Relaxed structures: I4/mmm WSi2(001) on Pnma PdGe(111)

9 cells of WSi2(001) on 2 of PdGe(111), with [120] along [01-1]; the film is strained by +3.2% and −1.1% in the plane and −0.2% along its normal. The learned potential PET-MAD placed the film on the substrate, for up to three pairs of terminations. DFT then relaxed up to 6 Å on each side of the interface, with the rest of the substrate held and the rest of the film rigid, and the same atoms of each slab alone.

The interface (40 Ge, 40 Pd, 54 Si and 27 W atoms), relaxed in r2SCAN+rVV10:
161
Lattice="-1.8327 6.9804 0 -13.509 0 0 0 0 38.4" pbc="T T F"
Ge -9.4 2.55 7.175
Ge -2.645 2.55 7.175
Ge -11.225 5.892 7.349
Ge -4.471 5.892 7.349
Ge -13.858 6.793 7.447
Ge -7.104 6.793 7.447
Pd -7.651 0.725 7.51
Pd -0.896 0.725 7.51
Ge -13.528 3.201 7.811
Ge -6.773 3.201 7.811
Pd -8.672 4.901 7.755
Pd -1.918 4.901 7.755
Pd -11.183 3.682 8.646
Pd -4.429 3.682 8.646
Pd -10.235 0.93 8.995
Pd -3.481 0.93 8.995
Ge -7.758 1.35 9.829
Ge -1.004 1.35 9.829
Pd -14.511 6.567 10.039
Pd -7.756 6.567 10.039
Ge -9.327 4.626 10.126
Ge -2.572 4.626 10.126
Ge -12.051 5.665 10.113
Ge -5.297 5.665 10.113
Pd -13.628 3.753 10.4
Pd -6.873 3.753 10.4
Ge -11.798 2.023 10.532
Ge -5.044 2.023 10.532
Pd -9.356 2.427 11.417
Pd -2.601 2.427 11.417
Pd -10.241 6.602 11.68
Pd -3.486 6.602 11.68
Ge -12.703 0.04 12.499
Ge -5.949 0.04 12.499
Pd -12.692 5.291 12.711
Pd -5.938 5.291 12.711
Ge -14.263 3.362 12.854
Ge -7.508 3.362 12.854
Ge -10.242 4.392 12.91
Ge -3.488 4.392 12.91
Pd -11.813 2.462 13.052
Pd -5.058 2.462 13.052
Ge -9.969 0.733 13.264
Ge -3.215 0.733 13.264
Pd -7.519 1.145 14.087
Pd -0.765 1.145 14.087
Pd -1.647 5.323 14.348
Pd -8.351 5.285 14.385
Ge -12.659 5.681 15.179
Ge -5.949 5.709 15.252
Pd -10.814 3.971 15.443
Pd -4.124 4.013 15.395
Ge -12.429 2.101 15.559
Ge -5.66 2.064 15.615
Ge -1.668 3.137 15.639
Ge -8.317 3.096 15.691
Pd -9.917 1.122 15.753
Pd -3.206 1.197 15.763
Ge -9.887 6.388 15.925
Ge -3.17 6.467 16.021
Pd -14.264 6.855 16.672
Pd -7.428 6.824 16.924
Pd -13.321 4.013 17.055
Pd -6.466 3.976 17.259
Ge -3.993 4.957 17.888
Ge -10.792 4.264 17.974
Pd -8.923 2.55 18.131
Ge -10.6 0.514 18.175
Ge -3.771 1.107 18.244
Pd -2.156 3.01 18.246
Ge -13.352 1.742 18.332
Pd -10.064 6.766 18.296
Ge -6.506 1.696 18.564
Ge -8.245 5.046 18.749
Ge -14.833 5.385 18.745
Pd -5.876 5.858 19.397
Pd -1.578 0.245 19.55
Pd -4.564 3.208 19.528
Pd -12.56 4.723 19.721
Pd -11.187 2.285 19.799
Si -8.909 2.014 20.524
Si -12.145 6.799 20.646
Si -2.553 3.423 20.89
Si -3.442 0.568 21.023
Si -6.464 1.25 20.994
Si -9.059 5.031 21.027
Si -1.785 6.613 21.047
Si -13.021 2.784 21.113
Si -5.971 4.242 21.099
W -14.229 4.703 22.249
W -3.905 5.492 22.228
W -8.446 0.067 22.272
W -11.728 0.896 22.345
W -1.378 1.585 22.268
W -4.57 2.397 22.321
W -11.004 3.96 22.263
W -7.115 6.262 22.252
W -7.766 3.159 22.352
Si -12.262 5.89 23.444
Si -3.338 0.434 23.532
Si -9.75 2.03 23.487
Si -2.613 3.564 23.5
Si -9.056 5.094 23.545
Si -1.935 6.64 23.537
Si -6.515 1.222 23.552
Si -12.978 2.806 23.564
Si -5.829 4.361 23.557
Si -10.996 3.955 24.848
Si -14.202 4.736 24.842
Si -3.885 5.489 24.844
Si -8.495 0.074 24.851
Si -11.667 0.832 24.872
Si -1.386 1.617 24.851
Si -4.577 2.39 24.864
Si -7.795 3.154 24.88
Si -7.116 6.27 24.852
W -3.326 0.454 26.148
W -6.531 1.23 26.148
W -9.737 2.006 26.148
W -12.943 2.781 26.148
W -2.639 3.557 26.148
W -5.845 4.332 26.148
W -9.051 5.108 26.148
W -12.256 5.883 26.148
W -1.953 6.659 26.148
Si -8.476 0.066 27.428
Si -11.682 0.841 27.428
Si -1.378 1.617 27.428
Si -4.584 2.392 27.428
Si -7.789 3.168 27.428
Si -10.995 3.943 27.428
Si -14.201 4.719 27.428
Si -3.897 5.495 27.428
Si -7.103 6.27 27.428
Si -3.323 0.454 28.727
Si -6.529 1.229 28.727
Si -9.734 2.005 28.727
Si -12.94 2.78 28.727
Si -2.636 3.556 28.727
Si -5.842 4.332 28.727
Si -9.048 5.107 28.727
Si -12.253 5.883 28.727
Si -1.95 6.658 28.727
W -8.476 0.067 29.979
W -11.681 0.843 29.979
W -1.378 1.618 29.979
W -4.583 2.394 29.979
W -7.789 3.169 29.979
W -10.995 3.945 29.979
W -14.2 4.721 29.979
W -3.897 5.496 29.979
W -7.103 6.272 29.979
Si -3.322 0.455 31.232
Si -6.528 1.231 31.232
Si -9.733 2.006 31.232
Si -12.939 2.782 31.232
Si -2.636 3.558 31.232
Si -5.841 4.333 31.232
Si -9.047 5.109 31.232
Si -12.252 5.884 31.232
Si -1.949 6.66 31.232

The strained slab of I4/mmm WSi2(001) alone (54 Si and 27 W atoms), relaxed in r2SCAN+rVV10:
81
Lattice="-1.8327 6.9804 0 -13.509 0 0 0 0 24" pbc="T T F"
Si -3.277 0.474 6.923
Si -6.483 1.25 6.923
Si -9.688 2.025 6.923
Si -12.894 2.801 6.923
Si -2.591 3.576 6.923
Si -5.796 4.352 6.923
Si -9.002 5.127 6.923
Si -12.208 5.903 6.923
Si -1.904 6.679 6.923
W -8.429 0.086 8.139
W -11.635 0.862 8.139
W -1.331 1.637 8.139
W -4.537 2.413 8.139
W -7.742 3.188 8.139
W -10.948 3.964 8.139
W -14.154 4.739 8.139
W -3.85 5.515 8.139
W -7.056 6.291 8.139
Si -3.277 0.474 9.413
Si -6.483 1.249 9.413
Si -9.689 2.025 9.413
Si -12.894 2.8 9.413
Si -2.591 3.576 9.413
Si -5.796 4.351 9.413
Si -9.002 5.127 9.413
Si -12.208 5.903 9.413
Si -1.904 6.678 9.413
Si -8.428 0.085 10.708
Si -11.634 0.86 10.708
Si -1.331 1.636 10.708
Si -4.536 2.411 10.708
Si -7.742 3.187 10.708
Si -10.948 3.963 10.708
Si -14.153 4.738 10.708
Si -3.85 5.514 10.708
Si -7.056 6.289 10.708
W -3.277 0.472 12
W -6.482 1.248 12
W -9.688 2.023 12
W -12.894 2.799 12
W -2.59 3.575 12
W -5.796 4.35 12
W -9.002 5.126 12
W -12.207 5.902 12
W -1.904 6.677 12
Si -8.427 0.084 13.281
Si -11.633 0.859 13.281
Si -1.329 1.635 13.281
Si -4.535 2.41 13.281
Si -7.741 3.186 13.281
Si -10.946 3.962 13.281
Si -14.152 4.737 13.281
Si -3.848 5.513 13.281
Si -7.054 6.288 13.281
Si -3.274 0.471 14.579
Si -6.48 1.247 14.579
Si -9.685 2.023 14.579
Si -12.891 2.798 14.579
Si -2.588 3.574 14.579
Si -5.793 4.349 14.579
Si -8.999 5.125 14.579
Si -12.204 5.901 14.579
Si -1.901 6.676 14.579
W -8.427 0.085 15.832
W -11.632 0.861 15.832
W -1.329 1.636 15.832
W -4.535 2.412 15.832
W -7.74 3.187 15.832
W -10.946 3.963 15.832
W -14.151 4.739 15.832
W -3.848 5.514 15.832
W -7.054 6.29 15.832
Si -3.273 0.473 17.085
Si -6.479 1.249 17.085
Si -9.684 2.024 17.085
Si -12.89 2.8 17.085
Si -2.587 3.576 17.085
Si -5.792 4.351 17.085
Si -8.998 5.127 17.085
Si -12.204 5.902 17.085
Si -1.9 6.678 17.085

The interface (40 Ge, 40 Pd, 54 Si and 27 W atoms), relaxed in r2SCAN+rVV10:
161
Lattice="-1.8327 6.9804 0 -13.509 0 0 0 0 38.4" pbc="T T F"
Pd -10.089 0.651 7.146
Pd -3.334 0.651 7.146
Ge -7.703 1.217 7.425
Ge -0.948 1.217 7.425
Ge -11.973 5.316 7.723
Ge -5.219 5.316 7.723
Ge -9.427 4.598 7.762
Ge -2.673 4.598 7.762
Pd -14.476 6.42 7.854
Pd -7.721 6.42 7.854
Pd -13.69 3.592 8.07
Pd -6.935 3.592 8.07
Ge -11.83 1.942 8.236
Ge -5.076 1.942 8.236
Pd -9.331 2.433 9.134
Pd -2.577 2.433 9.134
Pd -10.219 6.622 9.41
Pd -3.465 6.622 9.41
Ge -12.711 0.045 10.193
Ge -5.956 0.045 10.193
Pd -12.687 5.29 10.371
Pd -5.932 5.29 10.371
Ge -14.235 3.355 10.523
Ge -7.481 3.355 10.523
Ge -10.241 4.388 10.529
Ge -3.486 4.388 10.529
Pd -11.807 2.452 10.767
Pd -5.052 2.452 10.767
Ge -9.974 0.717 10.938
Ge -3.22 0.717 10.938
Pd -7.523 1.149 11.793
Pd -0.768 1.149 11.793
Pd -8.399 5.316 12.057
Pd -1.644 5.316 12.057
Ge -12.703 5.728 12.88
Ge -5.949 5.728 12.88
Pd -10.86 3.999 13.093
Pd -4.105 3.999 13.093
Ge -12.43 2.069 13.235
Ge -5.676 2.069 13.235
Ge -8.41 3.099 13.291
Ge -1.655 3.099 13.291
Pd -9.98 1.17 13.433
Pd -3.226 1.17 13.433
Ge -9.969 6.421 13.645
Ge -3.215 6.421 13.645
Pd -14.27 6.818 14.486
Pd -7.519 6.83 14.467
Pd -6.555 4.044 14.748
Pd -13.326 4.034 14.772
Ge -10.848 4.454 15.597
Ge -4.104 4.49 15.593
Pd -2.282 2.75 15.745
Pd -9.02 2.713 15.821
Ge -10.604 0.779 15.955
Ge -3.846 0.816 15.95
Ge -13.343 1.81 15.999
Ge -6.545 1.835 15.976
Pd -9.956 6.9 16.148
Pd -3.232 6.89 16.121
Ge -8.15 5.12 16.284
Ge -1.386 5.152 16.449
Pd -12.418 5.567 17.154
Pd -5.683 5.607 17.188
Pd -11.476 2.718 17.403
Pd -4.68 2.767 17.428
Ge -2.264 3.109 18.3
Pd -0.396 1.408 18.544
Pd -7.019 1.505 18.511
Ge -9.134 2.975 18.523
Ge -10.764 6.918 18.612
Pd -8.239 5.706 18.679
Ge -3.868 6.614 18.712
Ge -4.679 0.58 18.844
Ge -13.103 3.858 18.917
Ge -6.521 3.897 18.9
Pd -14.879 5.625 19.055
Ge -11.424 0.767 19.205
Pd -10.723 4.65 19.512
Pd -4.009 4.364 19.682
Si -13.492 0.082 20.985
Si -3.278 0.737 20.973
Si -6.488 1.625 20.991
Si -9.601 2.502 21.012
Si -8.94 5.503 21.037
Si -12.004 6.223 21.031
Si -12.76 3.096 21.111
Si -2.321 3.809 21.074
Si -5.86 4.641 21.123
W -11.492 1.183 22.215
W -1.235 1.916 22.296
W -4.449 2.726 22.287
W -14.079 5.11 22.274
W -3.801 5.842 22.271
W -7.013 6.615 22.306
W -8.344 0.457 22.362
W -7.688 3.525 22.377
W -10.866 4.308 22.354
Si -13.492 0 23.549
Si -3.201 0.782 23.551
Si -6.394 1.6 23.573
Si -9.622 2.369 23.589
Si -12.812 3.141 23.584
Si -2.505 3.907 23.555
Si -5.726 4.694 23.592
Si -8.939 5.481 23.593
Si -12.115 6.246 23.576
Si -8.349 0.429 24.893
Si -11.557 1.198 24.878
Si -1.255 1.966 24.876
Si -4.453 2.742 24.878
Si -7.673 3.522 24.9
Si -10.869 4.303 24.901
Si -14.069 5.078 24.877
Si -3.768 5.854 24.877
Si -6.983 6.631 24.884
W -13.502 0.034 26.178
W -3.199 0.809 26.178
W -6.404 1.585 26.178
W -9.61 2.361 26.178
W -12.815 3.136 26.178
W -2.512 3.912 26.178
W -5.718 4.687 26.178
W -8.923 5.463 26.178
W -12.129 6.239 26.178
Si -8.349 0.421 27.458
Si -11.554 1.196 27.458
Si -1.251 1.972 27.458
Si -4.457 2.747 27.458
Si -7.662 3.523 27.458
Si -10.868 4.299 27.458
Si -14.073 5.074 27.458
Si -3.77 5.85 27.458
Si -6.976 6.625 27.458
Si -13.499 0.033 28.757
Si -3.196 0.809 28.757
Si -6.401 1.584 28.757
Si -9.607 2.36 28.757
Si -12.812 3.135 28.757
Si -2.509 3.911 28.757
Si -5.715 4.687 28.757
Si -8.92 5.462 28.757
Si -12.126 6.238 28.757
W -8.348 0.422 30.009
W -11.554 1.198 30.009
W -1.25 1.973 30.009
W -4.456 2.749 30.009
W -7.662 3.525 30.009
W -10.867 4.3 30.009
W -14.073 5.076 30.009
W -3.77 5.851 30.009
W -6.975 6.627 30.009
Si -13.498 0.035 31.262
Si -3.195 0.81 31.262
Si -6.4 1.586 31.262
Si -9.606 2.362 31.262
Si -12.812 3.137 31.262
Si -2.508 3.913 31.262
Si -5.714 4.688 31.262
Si -8.92 5.464 31.262
Si -12.125 6.24 31.262

The interface (40 Ge, 40 Pd, 54 Si and 27 W atoms), relaxed in r2SCAN+rVV10:
161
Lattice="-1.8327 6.9804 0 -13.509 0 0 0 0 38.4" pbc="T T F"
Pd -11.139 3.693 7.005
Pd -4.385 3.693 7.005
Pd -10.096 0.865 7.348
Pd -3.341 0.865 7.348
Ge -7.727 1.365 7.713
Ge -0.972 1.365 7.713
Ge -9.257 4.627 8.141
Ge -2.503 4.627 8.141
Ge -12.134 5.603 8.159
Ge -5.38 5.603 8.159
Pd -14.502 6.575 8.168
Pd -7.748 6.575 8.168
Pd -13.712 3.686 8.468
Pd -6.958 3.686 8.468
Ge -11.843 1.998 8.605
Ge -5.088 1.998 8.605
Pd -9.282 2.427 9.543
Pd -2.528 2.427 9.543
Pd -10.244 6.621 9.66
Pd -3.49 6.621 9.66
Ge -12.722 0.031 10.565
Ge -5.967 0.031 10.565
Pd -12.671 5.311 10.745
Pd -5.917 5.311 10.745
Ge -14.217 3.372 10.918
Ge -7.463 3.372 10.918
Ge -10.229 4.42 10.882
Ge -3.474 4.42 10.882
Pd -11.791 2.466 11.103
Pd -5.037 2.466 11.103
Ge -9.963 0.717 11.289
Ge -3.208 0.717 11.289
Pd -7.519 1.145 12.12
Pd -0.765 1.145 12.12
Pd -8.399 5.316 12.419
Pd -1.644 5.316 12.419
Ge -12.703 5.728 13.243
Ge -5.949 5.728 13.243
Pd -10.86 3.999 13.455
Pd -4.105 3.999 13.455
Ge -12.43 2.069 13.597
Ge -5.676 2.069 13.597
Ge -8.41 3.099 13.653
Ge -1.655 3.099 13.653
Pd -9.98 1.17 13.795
Pd -3.226 1.17 13.795
Ge -9.969 6.421 14.008
Ge -3.215 6.421 14.008
Pd -14.263 6.818 14.844
Pd -7.5 6.812 14.837
Pd -6.547 4.03 15.132
Pd -13.344 4.071 15.167
Ge -4.006 4.426 15.937
Ge -10.872 4.48 15.968
Pd -9.014 2.697 16.149
Ge -13.294 1.819 16.241
Ge -10.559 0.718 16.322
Ge -3.802 0.765 16.288
Ge -6.624 1.782 16.286
Pd -2.211 2.723 16.279
Pd -10.009 6.823 16.461
Pd -3.182 6.891 16.468
Ge -8.163 5.096 16.715
Ge -1.359 5.151 16.901
Pd -5.56 5.533 17.532
Pd -11.433 2.727 17.672
Pd -4.721 2.695 17.745
Pd -12.407 5.604 17.775
Pd -0.49 1.825 18.727
Pd -7.272 1.275 18.757
Ge -4.827 0.403 18.93
Ge -3.672 6.641 18.906
Ge -9.187 2.966 19.044
Ge -2.507 3.271 18.968
Ge -6.542 3.759 19.004
Ge -11.628 0.646 19.084
Pd -8.378 5.546 19.163
Pd -14.753 5.476 19.542
Ge -10.785 6.538 19.528
Ge -12.429 3.728 19.64
Si -10.572 1.532 21.133
Si -13.931 2.226 21.148
Si -9.825 4.644 21.075
Si -4.233 0.049 21.213
Si -7.33 0.845 21.157
Si -3.56 3.088 21.188
Si -2.986 6.166 21.18
Si -6.721 3.857 21.293
Si -13.131 5.446 21.292
W -11.876 3.472 22.335
W -12.607 0.365 22.43
W -1.588 4.258 22.444
W -7.996 5.81 22.434
W -11.177 6.588 22.381
W -2.297 1.148 22.496
W -5.456 1.932 22.523
W -8.705 2.711 22.456
W -4.805 5.024 22.471
Si -7.423 0.775 23.714
Si -10.643 1.528 23.687
Si -13.833 2.321 23.694
Si -3.513 3.106 23.734
Si -9.95 4.641 23.677
Si -13.148 5.408 23.722
Si -2.851 6.2 23.722
Si -6.067 6.96 23.742
Si -6.758 3.862 23.754
Si -12.584 0.381 25.016
Si -2.275 1.151 25.035
Si -5.478 1.926 25.043
Si -8.697 2.703 25.022
Si -11.883 3.472 25.016
Si -1.586 4.25 25.026
Si -4.793 5.027 25.037
Si -8.011 5.809 25.028
Si -11.2 6.584 25.019
W -7.428 0.764 26.318
W -10.633 1.539 26.318
W -13.839 2.315 26.318
W -3.536 3.09 26.318
W -6.741 3.866 26.318
W -9.947 4.642 26.318
W -13.152 5.417 26.318
W -2.849 6.193 26.318
W -6.055 6.968 26.318
Si -12.578 0.375 27.599
Si -2.275 1.15 27.599
Si -5.48 1.926 27.599
Si -8.686 2.702 27.599
Si -11.891 3.477 27.599
Si -1.588 4.253 27.599
Si -4.794 5.028 27.599
Si -7.999 5.804 27.599
Si -11.205 6.58 27.599
Si -7.425 0.763 28.897
Si -10.63 1.538 28.897
Si -13.836 2.314 28.897
Si -3.533 3.09 28.897
Si -6.738 3.865 28.897
Si -9.944 4.641 28.897
Si -13.15 5.417 28.897
Si -2.846 6.192 28.897
Si -6.052 6.968 28.897
W -12.578 0.376 30.149
W -2.274 1.152 30.149
W -5.48 1.928 30.149
W -8.685 2.703 30.149
W -11.891 3.479 30.149
W -1.588 4.254 30.149
W -4.793 5.03 30.149
W -7.999 5.806 30.149
W -11.204 6.581 30.149
Si -7.424 0.765 31.403
Si -10.63 1.54 31.403
Si -13.835 2.316 31.403
Si -3.532 3.091 31.403
Si -6.738 3.867 31.403
Si -9.943 4.643 31.403
Si -13.149 5.418 31.403
Si -2.846 6.194 31.403
Si -6.051 6.969 31.403
